Relaxed structures: R-3m NaInS2(10-11) on C2/m Y2Si2O7(110)

4 cells of NaInS2(10-11) on 4 of Y2Si2O7(110), with [01-1-1] along [1-12]; the film is strained by +4.8% and −0.4% in the plane and −1.4% along its normal. The learned potential PET-MAD placed the film on the substrate, for up to three pairs of terminations. DFT then relaxed up to 6 Å on each side of the interface, with the rest of the substrate held and the rest of the film rigid, and the same atoms of each slab alone.

The interface (24 In, 24 Na, 112 O, 48 S, 32 Si and 32 Y atoms), relaxed in r2SCAN+rVV10:
272
Lattice="4.0185 5.6056 0 -10.8339 11.2112 0 0 0 53.76" pbc="T T F"
O -0.392 2.728 6.611
O -5.808 8.333 6.611
O -1.091 8.333 6.611
O -6.508 13.939 6.611
O -2.579 6.006 6.872
O 2.139 6.006 6.872
O -7.996 11.612 6.872
O -3.278 11.612 6.872
Y -3.581 4.125 7.223
Y 1.137 4.125 7.223
Y -8.998 9.73 7.223
Y -4.28 9.73 7.223
Si -1.217 1.703 7.555
Si -6.634 7.308 7.555
Si -1.917 7.308 7.555
Si -7.334 12.914 7.555
O -2.35 2.684 8.283
O -7.767 8.289 8.283
O -3.05 8.289 8.283
O -8.466 13.895 8.283
O -0.265 1.182 8.812
O -5.682 6.788 8.812
O -0.964 6.787 8.812
O -6.381 12.393 8.812
O -4.276 4.527 9.224
O 0.442 4.527 9.224
O -9.693 10.133 9.224
O -4.975 10.133 9.224
Si -5.154 5.719 9.931
Si -0.436 5.719 9.931
Si -10.571 11.325 9.931
Si -5.853 11.325 9.931
Y -2.826 3.091 10.426
Y 1.892 3.091 10.426
Y -8.243 8.697 10.426
Y -3.525 8.697 10.426
O -1.676 5.031 10.724
O 3.042 5.031 10.724
O -7.093 10.637 10.724
O -2.375 10.637 10.724
O -4.238 6.625 10.931
O 0.48 6.625 10.931
O -9.655 12.231 10.931
O -4.937 12.231 10.931
O -1.378 2.363 12.076
O 0.746 4.017 12.105
O -6.795 7.969 12.076
O -2.077 7.969 12.076
O -4.671 9.623 12.105
O 0.047 9.623 12.105
O -7.494 13.575 12.076
O -5.37 15.228 12.105
Y -2.797 5.892 12.504
Y 1.921 5.892 12.504
Y -8.214 11.498 12.504
Y -3.496 11.498 12.504
Si -0.453 3.362 12.977
Si -5.87 8.968 12.977
Si -1.153 8.968 12.977
Si -6.57 14.574 12.977
O -1.378 4.506 13.685
O -6.795 10.112 13.685
O -2.077 10.112 13.685
O -7.494 15.717 13.685
O 0.261 2.48 14.151
O -5.156 8.086 14.151
O -0.438 8.086 14.151
O -5.855 13.692 14.151
O -3.517 6.06 14.618
O 1.201 6.06 14.618
O -8.934 11.666 14.618
O -4.216 11.666 14.618
Si 0.976 1.598 15.326
Si -4.441 7.204 15.326
Si 0.276 7.204 15.326
Si -5.14 12.809 15.326
Y -2.098 4.674 15.799
Y 2.62 4.674 15.799
Y -7.515 10.28 15.799
Y -2.797 10.28 15.799
O -0.224 0.944 16.197
O -5.641 6.549 16.197
O -0.923 6.549 16.197
O -3.517 8.203 16.227
O 1.201 8.203 16.227
O -6.34 12.155 16.197
O -8.934 13.809 16.227
O -4.216 13.809 16.227
O -0.678 3.926 17.459
O -3.272 5.58 17.489
O 1.446 5.58 17.489
O -6.095 9.532 17.459
O -1.378 9.532 17.459
O -8.689 11.185 17.489
O -3.971 11.185 17.489
O -6.794 15.137 17.459
Y -1.398 1.849 17.887
Y -6.815 7.455 17.887
Y -2.098 7.455 17.887
Y -7.515 13.06 17.887
Si -4.472 4.925 18.36
Si 0.246 4.925 18.36
Si -9.889 10.531 18.36
Si -5.171 10.531 18.36
O 0.021 0.463 19.068
O -5.396 6.069 19.068
O -0.678 6.069 19.068
O -6.095 11.675 19.068
O -3.757 4.043 19.535
O 0.96 4.043 19.535
O -9.174 9.649 19.535
O -4.457 9.649 19.535
O -2.818 7.623 20.001
O 1.9 7.623 20.001
O -8.235 13.228 20.001
O -3.517 13.228 20.001
Si -3.043 3.161 20.709
Si 1.675 3.161 20.709
Si -8.46 8.766 20.709
Si -3.742 8.766 20.709
Y -1.398 6.237 21.182
Y 3.319 6.237 21.182
Y -6.815 11.842 21.182
Y -2.098 11.842 21.182
O 0.475 2.506 21.581
O -2.119 4.16 21.61
O 2.599 4.16 21.61
O -4.942 8.112 21.581
O -0.224 8.112 21.581
O -7.535 9.765 21.61
O -2.818 9.765 21.61
O -5.641 13.718 21.581
O -5.394 11.103 22.615
O -4.649 5.458 22.684
O 0.089 5.496 22.813
O -10.171 11.144 22.774
O -2.517 7.108 22.929
O 2.156 7.223 22.859
O -3.199 12.642 23.029
O -7.923 12.71 22.963
Y -0.644 3.429 23.252
Y -6.039 9.042 23.284
Y -1.35 9.015 23.254
Y -6.76 14.63 23.332
Si -3.736 6.358 23.681
Si 1.032 6.458 23.735
Si -4.487 11.916 23.692
Si -9.175 12.017 23.729
O 0.877 2.037 24.488
O -4.646 7.454 24.467
O 0.094 7.538 24.53
O -4.09 10.51 24.53
O -5.359 13.015 24.533
O -3.136 5.231 24.712
O -8.63 10.755 24.651
O 1.891 5.538 24.777
O -1.018 3.914 25.447
O -6.704 9.145 25.441
O -1.918 9.245 25.406
O -7.366 14.921 25.598
Si -3.225 10.125 25.881
Si -2.31 4.744 26.046
Si -7.801 10.237 25.988
Si 2.737 5.106 26.129
Y -5.463 7.594 26.449
O -2.816 11.535 26.52
Y 0.43 2.72 26.555
Y -0.603 7.875 26.563
Y -6.052 13.368 26.622
O -0.295 0.633 26.732
O -7.172 11.532 26.689
O -3.212 3.774 26.933
O -1.879 6.062 26.913
O -4.024 9.182 26.923
O -8.802 9.495 27.008
O 1.532 4.723 27.172
Na -9.128 11.327 28.225
Na -3.261 10.353 28.635
S -4.722 5.953 28.779
S -0.847 3.545 28.95
S -8.055 13.747 28.864
S -4.441 12.675 29
In -2.211 5.662 29.158
In 1.359 4.766 29.363
S -0.129 7.078 29.538
In -5.889 14.45 30.04
In -6.141 7.776 30.055
S 3.686 5.558 30.44
S -3.905 8.797 30.733
S -7.579 9.959 30.653
Na -1.174 9.579 31.116
Na -1.649 2.484 31.254
Na -8.782 12.561 31.338
Na -5.097 11.191 31.387
S -2.719 5.31 31.934
S 0.896 3.972 32.06
S -2.511 12.232 32.229
S -6.289 13.617 32.325
In 3.237 4.678 32.946
In -4.112 7.481 32.917
In -0.489 5.948 33.005
In -7.845 8.92 33.026
S 1.933 6.893 33.816
S -1.78 8.294 33.816
S -5.493 9.695 33.816
S -9.206 11.097 33.816
Na 0.408 2.469 34.575
Na -3.305 3.87 34.575
Na -3 10.877 34.575
Na -6.713 12.279 34.575
S -0.812 5.052 35.336
S -4.525 6.453 35.336
S -4.22 13.46 35.336
S -7.933 14.861 35.336
In 1.576 5.88 36.179
In -2.137 7.282 36.179
In -5.85 8.683 36.179
In -9.563 10.084 36.179
S -0.052 1.102 37.023
S 0.253 8.109 37.023
S -3.46 9.511 37.023
S -7.173 10.912 37.023
Na -1.272 3.685 37.783
Na -0.967 10.692 37.783
Na -4.68 12.094 37.783
Na -8.393 13.495 37.783
S 1.221 4.867 38.543
S -2.492 6.268 38.543
S -6.205 7.67 38.543
S -5.899 14.677 38.543
In 3.61 5.695 39.386
In -0.104 7.097 39.386
In -3.817 8.498 39.386
In -7.53 9.899 39.386
S -1.732 2.319 40.23
S -1.426 9.326 40.23
S -5.14 10.727 40.23
S -8.853 12.128 40.23
Na 0.761 3.501 40.99
Na -2.952 4.902 40.99
Na -2.646 11.909 40.99
Na -6.359 13.31 40.99
S 3.255 4.682 41.75
S -0.458 6.083 41.75
S -4.171 7.485 41.75
S -7.884 8.886 41.75
In 1.913 6.869 42.586
In -1.796 8.297 42.595
In -5.514 9.671 42.586
In -9.222 11.1 42.595
S 0.263 2.161 43.344
S -3.144 10.569 43.344
S -3.4 3.569 43.355
S -6.808 11.977 43.355
Na -0.991 4.742 44.305
Na -4.621 6.125 44.317
Na -4.398 13.15 44.305
Na -8.029 14.534 44.317
S 1.615 5.812 45.002
S -2.061 7.342 45.007
S -5.811 8.615 45.002
S -9.487 10.145 45.007
In -0.13 1.278 45.667
In 0.154 8.504 45.727
In -3.538 9.686 45.667
In -7.272 11.307 45.727
S -1.596 3.103 46.802
S -1.344 10.292 46.773
S -5.003 11.512 46.802
S -8.77 13.095 46.773
Na 0.859 4.308 47.165
Na -6.567 7.11 47.165

The strained slab of R-3m NaInS2(10-11) alone (24 In, 24 Na and 48 S atoms), relaxed in r2SCAN+rVV10:
96
Lattice="4.0185 5.6056 0 -10.8339 11.2112 0 0 0 32" pbc="T T F"
Na 0.307 1.669 6.561
Na -3.101 10.078 6.561
S -0.888 4.1 7.005
S -4.663 5.663 7.006
S -4.295 12.509 7.005
S -8.07 14.072 7.006
In 1.298 4.699 8.119
In -2.392 5.875 8.055
In -6.128 7.503 8.119
In -5.799 14.285 8.056
S 3.557 5.78 8.778
S -0.193 7.041 8.775
S -3.87 8.584 8.778
S -7.618 9.846 8.775
Na -1.644 2.661 9.465
Na -1.266 9.646 9.475
Na -5.051 11.07 9.466
Na -8.692 12.449 9.475
S 0.892 3.812 10.438
S -2.868 5.203 10.427
S -2.515 12.22 10.438
S -6.276 13.612 10.427
In 3.266 4.709 11.192
In -0.453 6.085 11.188
In -4.16 7.512 11.192
In -7.879 8.888 11.188
S 1.927 6.895 12.033
S -1.786 8.297 12.033
S -5.499 9.698 12.033
S -9.212 11.1 12.033
Na 0.402 2.472 12.793
Na -3.311 3.873 12.793
Na -3.006 10.88 12.793
Na -6.719 12.282 12.793
S -0.818 5.054 13.553
S -4.531 6.456 13.553
S -4.226 13.463 13.553
S -7.939 14.864 13.553
In 1.57 5.883 14.396
In -2.143 7.284 14.396
In -5.856 8.686 14.396
In -9.569 10.087 14.396
S -0.058 1.105 15.241
S 0.247 8.112 15.241
S -3.466 9.513 15.241
S -7.179 10.915 15.241
Na -1.278 3.688 16
Na -0.973 10.695 16
Na -4.686 12.097 16
Na -8.399 13.498 16
S 1.216 4.87 16.76
S -2.498 6.271 16.76
S -6.211 7.672 16.76
S -5.905 14.679 16.76
In 3.604 5.698 17.604
In -0.11 7.1 17.604
In -3.823 8.501 17.604
In -7.536 9.902 17.604
S -1.738 2.321 18.448
S -1.432 9.328 18.448
S -5.146 10.73 18.448
S -8.859 12.131 18.448
Na 0.756 3.503 19.207
Na -2.958 4.905 19.207
Na -2.652 11.912 19.207
Na -6.365 13.313 19.207
S 3.249 4.685 19.968
S -0.464 6.086 19.968
S -4.177 7.487 19.968
S -7.89 8.889 19.968
In 1.906 6.872 20.803
In -1.802 8.3 20.813
In -5.52 9.674 20.803
In -9.228 11.103 20.813
S 0.257 2.164 21.561
S -3.406 3.572 21.572
S -3.15 10.572 21.561
S -6.814 11.98 21.572
Na -0.997 4.745 22.522
Na -4.627 6.128 22.535
Na -4.404 13.153 22.522
Na -8.035 14.536 22.535
S 1.609 5.815 23.219
S -2.067 7.345 23.224
S -5.817 8.618 23.219
S -9.493 10.148 23.224
In -0.136 1.281 23.884
In 0.148 8.507 23.945
In -3.544 9.689 23.884
In -7.278 11.31 23.945
S -1.602 3.106 25.02
S -1.35 10.295 24.99
S -5.01 11.514 25.02
S -8.776 13.098 24.99
Na 0.853 4.31 25.383
Na -6.573 7.113 25.383
